Relaxed structures from a DFT study of interstitial B at the perfect 60° dislocation in Si (Fd-3m)

They can include metastable forms and reference structures, such as a clean host or a free molecule. Learned potentials proposed many of the starting structures, and made any amorphous part.

The defect in the dipole's cell (BSi576, charge +3), relaxed in r2SCAN:
577
Lattice="18.2425 -18.9558 -1.0481 21.6862 18.9558 0.6063 0 0 15.3992" pbc="T T T"
Si 23.829 -0.409 -0.202
Si 25.977 0.429 -0.224
Si 17.622 -2.756 -0.073
Si 19.839 -16.198 0.023
Si 22.119 -15.403 0.029
Si 20.044 -6.721 0.045
Si 22.256 -5.929 0.04
Si 15.467 -3.59 -0.001
Si 22.093 -3.563 -0.046
Si 24.302 -2.748 -0.03
Si 15.5 -15.419 0.081
Si 15.648 -13.069 0.15
Si 22.282 -13.034 0.076
Si 24.553 -12.272 0.111
Si 17.852 -12.245 0.096
Si 17.893 -9.885 0.111
Si 24.594 -9.878 0.104
Si 20.104 -9.086 0.081
Si 13.497 -6.82 0.149
Si 26.837 -6.654 0.108
Si 15.641 -5.941 0.083
Si 29.084 -3.31 0.11
Si 11.294 -3.169 0.142
Si 13.544 -9.135 0.184
Si 26.85 -9.079 0.159
Si 29.09 -5.764 0.167
Si 31.526 -2.615 0.302
Si 10.891 -0.922 0.329
Si 11.343 -9.86 0.36
Si 32.272 -0.315 0.449
Si 9.126 -6.137 0.488
Si 38.831 -0.425 0.536
Si 34.534 0.424 0.541
Si 6.912 -6.785 0.619
Si 9.142 -3.854 0.599
Si 4.997 -2.753 0.768
Si 34.969 2.756 0.752
Si 33.031 6.795 0.906
Si 5.438 -0.415 0.977
Si 7.709 0.313 1.041
Si 1.169 0.413 0.987
Si 30.785 3.912 1.008
Si 29.065 0.905 1.129
Si 8.402 2.621 1.135
Si 30.808 6.184 1.057
Si 28.596 9.866 1.161
Si 28.641 3.154 1.339
Si 10.844 3.291 1.339
Si 10.842 5.743 1.291
Si 26.433 6.824 1.342
Si 13.085 9.058 1.302
Si 26.393 9.14 1.315
Si 15.374 12.281 1.335
Si 17.677 5.913 1.426
Si 24.293 5.931 1.399
Si 13.095 6.633 1.352
Si 19.889 6.709 1.429
Si 19.834 9.075 1.397
Si 15.336 9.877 1.353
Si 22.047 9.875 1.378
Si 22.095 12.237 1.397
Si 17.652 13.034 1.397
Si 24.302 13.066 1.353
Si 17.811 15.408 1.438
Si 24.461 15.418 1.428
Si 15.623 2.728 1.49
Si 22.303 2.744 1.539
Si 17.834 3.547 1.51
Si 24.455 3.575 1.477
Si 20.111 16.194 1.47
Si 13.972 -0.449 1.668
Si 20.533 -0.415 1.71
Si 27.192 -0.3 1.727
Si 16.113 0.392 1.654
Si 22.713 0.4 1.712
Si 18.744 -3.567 1.869
Si 25.535 -3.504 1.923
Si 14.37 -2.797 1.916
Si 20.932 -2.763 1.855
Si 16.532 -16.234 1.984
Si 18.766 -15.399 1.955
Si 18.936 -13.037 2.011
Si 21.173 -12.24 2
Si 21.221 -9.871 2.006
Si 16.797 -9.094 2.04
Si 23.458 -9.084 2.018
Si 16.734 -6.74 2.01
Si 23.416 -6.704 1.976
Si 18.919 -5.928 1.961
Si 25.65 -5.889 2.009
Si 27.778 -2.615 1.972
Si 14.581 -12.255 2.079
Si 14.613 -9.919 2.104
Si 27.974 -9.924 2.102
Si 30.225 -6.624 2.116
Si 12.433 -6.181 2.126
Si 12.355 -3.901 2.05
Si 32.512 -5.876 2.218
Si 32.633 -3.487 2.239
Si 10.235 -9.153 2.322
Si 34.982 -2.756 2.336
Si 31.183 0.719 2.26
Si 10.227 -6.856 2.378
Si 35.514 -0.429 2.456
Si 37.781 0.384 2.465
Si 5.869 -5.978 2.572
Si 8.127 -2.946 2.555
Si 5.944 -3.649 2.668
Si 33.961 3.626 2.689
Si 10.847 -0.889 2.774
Si 31.764 2.933 2.823
Si 34.062 5.954 2.796
Si 2.2 -0.399 2.915
Si 4.485 0.403 2.946
Si 8.57 -0.664 2.961
Si 4.96 2.741 3.003
Si 29.711 6.848 3.026
Si 7.304 3.465 3.062
Si 7.424 5.856 3.092
Si 29.694 9.144 3.07
Si 27.545 6.054 3.246
Si 9.711 6.598 3.192
Si 11.962 9.899 3.208
Si 25.308 9.934 3.235
Si 12.15 2.628 3.318
Si 14.287 5.877 3.297
Si 16.519 6.696 3.333
Si 23.193 6.723 3.324
Si 16.477 9.079 3.289
Si 23.135 9.08 3.299
Si 18.716 9.865 3.317
Si 18.764 12.238 3.324
Si 25.343 12.26 3.269
Si 21.008 13.03 3.328
Si 25.552 2.79 3.419
Si 14.398 3.495 3.378
Si 21.18 3.556 3.448
Si 27.634 3.73 3.355
Si 21.006 5.916 3.363
Si 21.184 15.392 3.389
Si 23.431 16.22 3.376
Si 12.692 0.312 3.499
Si 18.993 2.748 3.458
Si 17.215 -0.421 3.619
Si 19.381 0.399 3.608
Si 26.075 0.476 3.644
Si 23.909 -0.399 3.657
Si 15.475 -3.599 3.843
Si 22.097 -3.559 3.799
Si 17.626 -2.764 3.782
Si 24.315 -2.747 3.816
Si 19.824 -16.198 3.872
Si 15.47 -15.431 3.913
Si 22.106 -15.398 3.877
Si 22.275 -13.031 3.924
Si 17.843 -12.253 3.942
Si 20.101 -9.088 3.928
Si 20.045 -6.722 3.89
Si 15.637 -5.953 3.938
Si 22.259 -5.927 3.886
Si 11.216 -2.988 3.855
Si 15.634 -13.076 3.984
Si 24.548 -12.27 3.957
Si 17.889 -9.891 3.958
Si 24.592 -9.878 3.951
Si 26.847 -9.082 4.006
Si 26.833 -6.658 3.955
Si 29.084 -5.773 4.011
Si 29.071 -3.324 3.95
Si 13.544 -9.18 4.06
Si 13.508 -6.87 4.053
Si 31.496 -2.652 4.15
Si 11.338 -9.902 4.212
Si 32.065 -0.321 4.193
Si 9.135 -6.091 4.327
Si 34.403 0.409 4.336
Si 9.134 -3.795 4.426
Si 38.801 -0.429 4.383
Si 6.927 -6.774 4.474
Si 5.017 -2.749 4.631
Si 34.93 2.732 4.573
Si 1.132 0.417 4.828
Si 30.816 3.777 4.834
Si 33.019 6.747 4.755
Si 5.546 -0.425 4.864
Si 30.811 6.073 4.899
Si 7.885 0.293 4.978
Si 8.439 2.627 4.994
Si 28.61 9.867 5.03
Si 10.85 5.747 5.144
Si 26.429 6.856 5.141
Si 26.394 9.166 5.14
Si 10.861 3.299 5.197
Si 24.3 5.939 5.248
Si 13.099 6.634 5.202
Si 13.088 9.057 5.151
Si 19.83 9.077 5.248
Si 15.343 9.856 5.208
Si 22.045 9.876 5.229
Si 15.39 12.247 5.196
Si 22.092 12.239 5.249
Si 24.304 13.062 5.215
Si 15.61 2.726 5.336
Si 28.707 3.003 5.3
Si 24.462 3.584 5.34
Si 17.671 5.911 5.275
Si 19.885 6.708 5.282
Si 17.661 13.018 5.256
Si 17.83 15.385 5.306
Si 24.473 15.417 5.29
Si 20.113 16.186 5.325
Si 22.308 2.75 5.387
Si 17.826 3.542 5.359
Si 13.84 -0.498 5.492
Si 20.537 -0.416 5.541
Si 16.01 0.378 5.49
Si 22.701 0.403 5.527
Si 27.203 -0.349 5.627
Si 18.746 -3.573 5.72
Si 20.932 -2.764 5.701
Si 16.499 -16.234 5.829
Si 18.746 -15.405 5.804
Si 23.408 -6.713 5.825
Si 18.925 -5.932 5.81
Si 12.281 -3.739 5.811
Si 25.523 -3.523 5.774
Si 14.37 -2.806 5.754
Si 27.771 -2.659 5.824
Si 18.925 -13.044 5.86
Si 14.593 -12.279 5.932
Si 21.166 -12.246 5.85
Si 21.215 -9.877 5.855
Si 27.973 -9.924 5.95
Si 16.798 -9.098 5.889
Si 23.453 -9.093 5.867
Si 16.74 -6.742 5.859
Si 12.383 -6.063 5.939
Si 25.642 -5.904 5.859
Si 14.626 -9.952 5.963
Si 30.222 -6.628 5.963
Si 32.512 -5.894 6.061
Si 32.635 -3.51 6.071
Si 10.239 -9.146 6.158
Si 10.216 -6.844 6.216
Si 34.973 -2.76 6.182
Si 31.342 0.623 6.206
Si 35.436 -0.419 6.271
Si 37.735 0.385 6.301
Si 29.049 0.878 6.283
Si 5.88 -5.96 6.42
Si 8.186 -2.945 6.429
Si 5.984 -3.631 6.527
Si 33.998 3.615 6.543
Si 34.073 5.942 6.647
Si 2.182 -0.396 6.732
Si 4.447 0.415 6.748
Si 31.825 2.879 6.69
Si 4.961 2.746 6.839
Si 8.771 -0.721 6.919
Si 7.304 3.479 6.899
Si 7.422 5.864 6.935
Si 29.742 6.772 6.884
Si 29.72 9.093 6.922
Si 9.71 6.601 7.039
Si 27.601 3.898 7.137
Si 14.283 5.867 7.149
Si 27.508 6.174 7.071
Si 16.477 9.066 7.145
Si 23.138 9.082 7.149
Si 11.96 9.896 7.056
Si 25.324 9.906 7.095
Si 25.36 12.244 7.123
Si 12.152 2.595 7.176
Si 14.394 3.483 7.231
Si 21.012 5.914 7.212
Si 16.516 6.685 7.187
Si 23.199 6.727 7.174
Si 18.713 9.859 7.173
Si 18.763 12.23 7.184
Si 21.004 13.026 7.181
Si 21.178 15.387 7.243
Si 23.418 16.224 7.221
Si 18.993 2.747 7.305
Si 25.581 2.782 7.266
Si 21.181 3.552 7.298
Si 17.215 -0.418 7.437
Si 12.753 0.284 7.42
Si 19.394 0.398 7.442
Si 23.788 -0.416 7.493
Si 25.927 0.417 7.465
Si 22.085 -3.569 7.647
Si 17.619 -2.76 7.626
Si 19.836 -16.2 7.711
Si 22.117 -15.405 7.722
Si 20.039 -6.727 7.742
Si 22.25 -5.935 7.735
Si 15.465 -3.597 7.697
Si 24.292 -2.753 7.659
Si 15.471 -15.432 7.783
Si 15.634 -13.081 7.846
Si 22.279 -13.036 7.771
Si 17.842 -12.253 7.794
Si 24.551 -12.276 7.807
Si 17.887 -9.892 7.808
Si 24.591 -9.883 7.801
Si 20.098 -9.092 7.778
Si 13.493 -6.836 7.847
Si 26.83 -6.666 7.805
Si 15.636 -5.95 7.781
Si 29.068 -3.337 7.803
Si 11.295 -3.171 7.841
Si 13.536 -9.155 7.88
Si 26.846 -9.088 7.856
Si 29.082 -5.785 7.863
Si 31.513 -2.705 7.989
Si 10.893 -0.923 8.029
Si 11.333 -9.885 8.055
Si 32.196 -0.415 8.107
Si 9.126 -6.138 8.186
Si 38.817 -0.424 8.207
Si 34.462 0.4 8.244
Si 6.913 -6.791 8.315
Si 9.142 -3.854 8.299
Si 34.929 2.734 8.448
Si 4.994 -2.746 8.465
Si 33.029 6.764 8.594
Si 5.44 -0.411 8.672
Si 7.711 0.314 8.739
Si 1.161 0.412 8.671
Si 28.871 0.924 8.677
Si 30.867 3.663 8.734
Si 8.403 2.62 8.832
Si 30.857 5.998 8.781
Si 28.6 9.858 8.854
Si 10.843 3.289 9.037
Si 10.841 5.739 8.989
Si 13.094 6.627 9.05
Si 26.441 6.811 9.047
Si 13.084 9.049 9
Si 26.398 9.13 9.017
Si 15.385 12.245 9.049
Si 28.643 3.155 9.063
Si 17.674 5.913 9.126
Si 24.296 5.93 9.099
Si 19.887 6.708 9.129
Si 19.832 9.074 9.098
Si 15.339 9.852 9.06
Si 22.045 9.875 9.078
Si 22.093 12.237 9.097
Si 17.654 13.025 9.111
Si 24.3 13.066 9.053
Si 24.461 15.418 9.127
Si 15.621 2.727 9.189
Si 22.31 2.743 9.238
Si 17.831 3.546 9.209
Si 24.465 3.576 9.175
Si 17.813 15.399 9.167
Si 20.11 16.19 9.179
Si 13.973 -0.451 9.368
Si 20.531 -0.415 9.415
Si 27.114 -0.349 9.419
Si 16.114 0.39 9.354
Si 22.711 0.399 9.422
Si 18.774 -15.398 9.645
Si 18.744 -3.569 9.568
Si 25.508 -3.525 9.612
Si 14.37 -2.8 9.615
Si 20.932 -2.764 9.553
Si 16.542 -16.227 9.674
Si 18.939 -13.035 9.705
Si 21.175 -12.242 9.696
Si 21.218 -9.874 9.703
Si 16.793 -9.099 9.737
Si 23.454 -9.092 9.715
Si 16.731 -6.744 9.707
Si 23.405 -6.714 9.672
Si 18.918 -5.93 9.659
Si 25.636 -5.909 9.704
Si 12.356 -3.905 9.748
Si 27.744 -2.657 9.658
Si 14.576 -12.267 9.78
Si 14.606 -9.927 9.802
Si 27.967 -9.936 9.8
Si 30.21 -6.649 9.816
Si 12.432 -6.186 9.822
Si 32.506 -5.915 9.924
Si 32.605 -3.533 9.929
Si 30.841 0.429 9.855
Si 10.235 -9.162 10.016
Si 10.226 -6.862 10.074
Si 34.958 -2.752 10.058
Si 35.538 -0.423 10.13
Si 37.803 0.383 10.145
Si 5.865 -5.968 10.259
Si 8.127 -2.945 10.253
Si 5.943 -3.642 10.361
Si 33.939 3.611 10.396
Si 10.847 -0.89 10.473
Si 34.045 5.944 10.496
Si 2.197 -0.398 10.602
Si 4.482 0.403 10.639
Si 8.57 -0.663 10.661
Si 4.958 2.74 10.698
Si 31.784 2.678 10.732
Si 29.725 6.81 10.693
Si 29.701 9.116 10.747
Si 7.302 3.462 10.759
Si 7.42 5.851 10.79
Si 9.708 6.59 10.89
Si 11.957 9.882 10.905
Si 25.308 9.931 10.931
Si 12.149 2.627 11.017
Si 14.285 5.876 10.998
Si 27.555 6.038 10.953
Si 16.519 6.691 11.038
Si 23.191 6.722 11.022
Si 16.478 9.072 11
Si 23.134 9.079 10.997
Si 18.716 9.86 11.021
Si 18.767 12.23 11.031
Si 25.343 12.258 10.966
Si 21.009 13.028 11.03
Si 25.555 2.784 11.119
Si 14.396 3.494 11.078
Si 21.179 3.554 11.143
Si 27.644 3.711 11.089
Si 21.005 5.914 11.061
Si 21.19 15.39 11.091
Si 23.434 16.22 11.075
B 31.365 -0.861 11.217
Si 12.692 0.311 11.198
Si 18.992 2.747 11.155
Si 17.217 -0.42 11.321
Si 19.384 0.399 11.313
Si 23.92 -0.399 11.369
Si 26.09 0.476 11.365
Si 15.477 -3.598 11.542
Si 22.1 -3.555 11.499
Si 17.629 -2.763 11.482
Si 24.316 -2.748 11.518
Si 19.829 -16.198 11.566
Si 22.108 -15.402 11.574
Si 15.58 -15.329 11.613
Si 22.271 -13.037 11.622
Si 17.883 -12.212 11.641
Si 20.115 -9.072 11.627
Si 20.052 -6.71 11.589
Si 15.639 -5.952 11.636
Si 22.264 -5.922 11.586
Si 28.962 -3.451 11.633
Si 11.216 -2.989 11.553
Si 15.682 -13.002 11.689
Si 24.541 -12.282 11.656
Si 17.907 -9.861 11.657
Si 24.577 -9.896 11.65
Si 26.827 -9.114 11.706
Si 26.794 -6.707 11.654
Si 29.028 -5.853 11.711
Si 13.545 -9.177 11.76
Si 13.509 -6.868 11.752
Si 31.288 -2.738 11.76
Si 11.338 -9.897 11.911
Si 9.135 -6.092 12.023
Si 32.473 0.573 11.958
Si 9.135 -3.795 12.123
Si 38.818 -0.432 12.07
Si 34.77 0.62 12.079
Si 6.923 -6.764 12.154
Si 5.019 -2.749 12.33
Si 35.065 2.912 12.292
Si 1.142 0.416 12.52
Si 33.018 6.753 12.459
Si 5.541 -0.424 12.562
Si 30.784 3.81 12.573
Si 30.802 6.102 12.594
Si 7.881 0.292 12.677
Si 8.436 2.627 12.694
Si 28.603 9.881 12.694
Si 10.847 5.746 12.845
Si 26.428 6.852 12.838
Si 26.394 9.164 12.835
Si 10.858 3.298 12.897
Si 24.297 5.936 12.943
Si 13.098 6.632 12.903
Si 13.085 9.055 12.854
Si 19.833 9.073 12.949
Si 15.339 9.858 12.916
Si 22.046 9.875 12.928
Si 22.096 12.238 12.948
Si 15.384 12.251 12.911
Si 24.306 13.064 12.912
Si 15.609 2.727 13.036
Si 28.702 2.981 13.05
Si 24.452 3.58 13.032
Si 17.671 5.909 12.978
Si 19.885 6.705 12.981
Si 17.657 13.017 12.957
Si 17.83 15.385 13.006
Si 24.476 15.419 12.988
Si 20.116 16.185 13.022
Si 22.301 2.748 13.082
Si 17.827 3.54 13.059
Si 13.84 -0.497 13.191
Si 20.546 -0.414 13.246
Si 16.009 0.379 13.19
Si 22.714 0.404 13.238
Si 27.27 -0.342 13.343
Si 18.752 -3.567 13.422
Si 20.939 -2.761 13.404
Si 16.534 -16.22 13.532
Si 18.772 -15.398 13.506
Si 23.407 -6.711 13.528
Si 18.931 -5.925 13.511
Si 12.282 -3.735 13.51
Si 25.519 -3.523 13.481
Si 14.372 -2.804 13.453
Si 27.765 -2.671 13.53
Si 18.938 -13.034 13.562
Si 14.612 -12.249 13.64
Si 21.175 -12.242 13.552
Si 21.218 -9.872 13.556
Si 16.81 -9.083 13.59
Si 23.455 -9.092 13.569
Si 16.746 -6.73 13.56
Si 12.385 -6.058 13.638
Si 25.64 -5.906 13.562
Si 14.636 -9.928 13.667
Si 27.97 -9.925 13.652
Si 30.213 -6.625 13.664
Si 32.492 -5.831 13.747
Si 32.58 -3.412 13.73
Si 10.238 -9.14 13.857
Si 10.218 -6.839 13.914
Si 34.958 -2.725 13.853
Si 35.54 -0.409 14.011
Si 37.809 0.391 14.011
Si 31.425 0.822 14.012
Si 5.883 -5.964 14.115
Si 8.187 -2.946 14.128
Si 29.12 0.871 14.069
Si 5.986 -3.634 14.225
Si 34.025 3.673 14.269
Si 2.177 -0.395 14.435
Si 34.089 5.989 14.36
Si 4.444 0.412 14.451
Si 4.958 2.744 14.542
Si 31.815 3.069 14.47
Si 29.706 6.853 14.549
Si 8.769 -0.721 14.618
Si 7.302 3.478 14.601
Si 7.42 5.863 14.637
Si 29.698 9.151 14.597
Si 9.709 6.6 14.741
Si 27.561 3.892 14.849
Si 27.5 6.174 14.771
Si 16.477 9.068 14.848
Si 23.14 9.082 14.847
Si 11.96 9.898 14.759
Si 25.324 9.91 14.789
Si 25.361 12.247 14.82
Si 12.152 2.597 14.877
Si 14.394 3.485 14.932
Si 14.282 5.869 14.851
Si 21.012 5.914 14.911
Si 16.516 6.687 14.889
Si 23.2 6.726 14.871
Si 18.715 9.858 14.871
Si 18.765 12.228 14.88
Si 21.006 13.025 14.88
Si 21.183 15.387 14.94
Si 23.421 16.224 14.919
Si 18.993 2.747 15.005
Si 25.555 2.78 14.96
Si 21.18 3.552 14.996
Si 17.215 -0.415 15.136
Si 12.751 0.285 15.12
Si 19.395 0.399 15.141
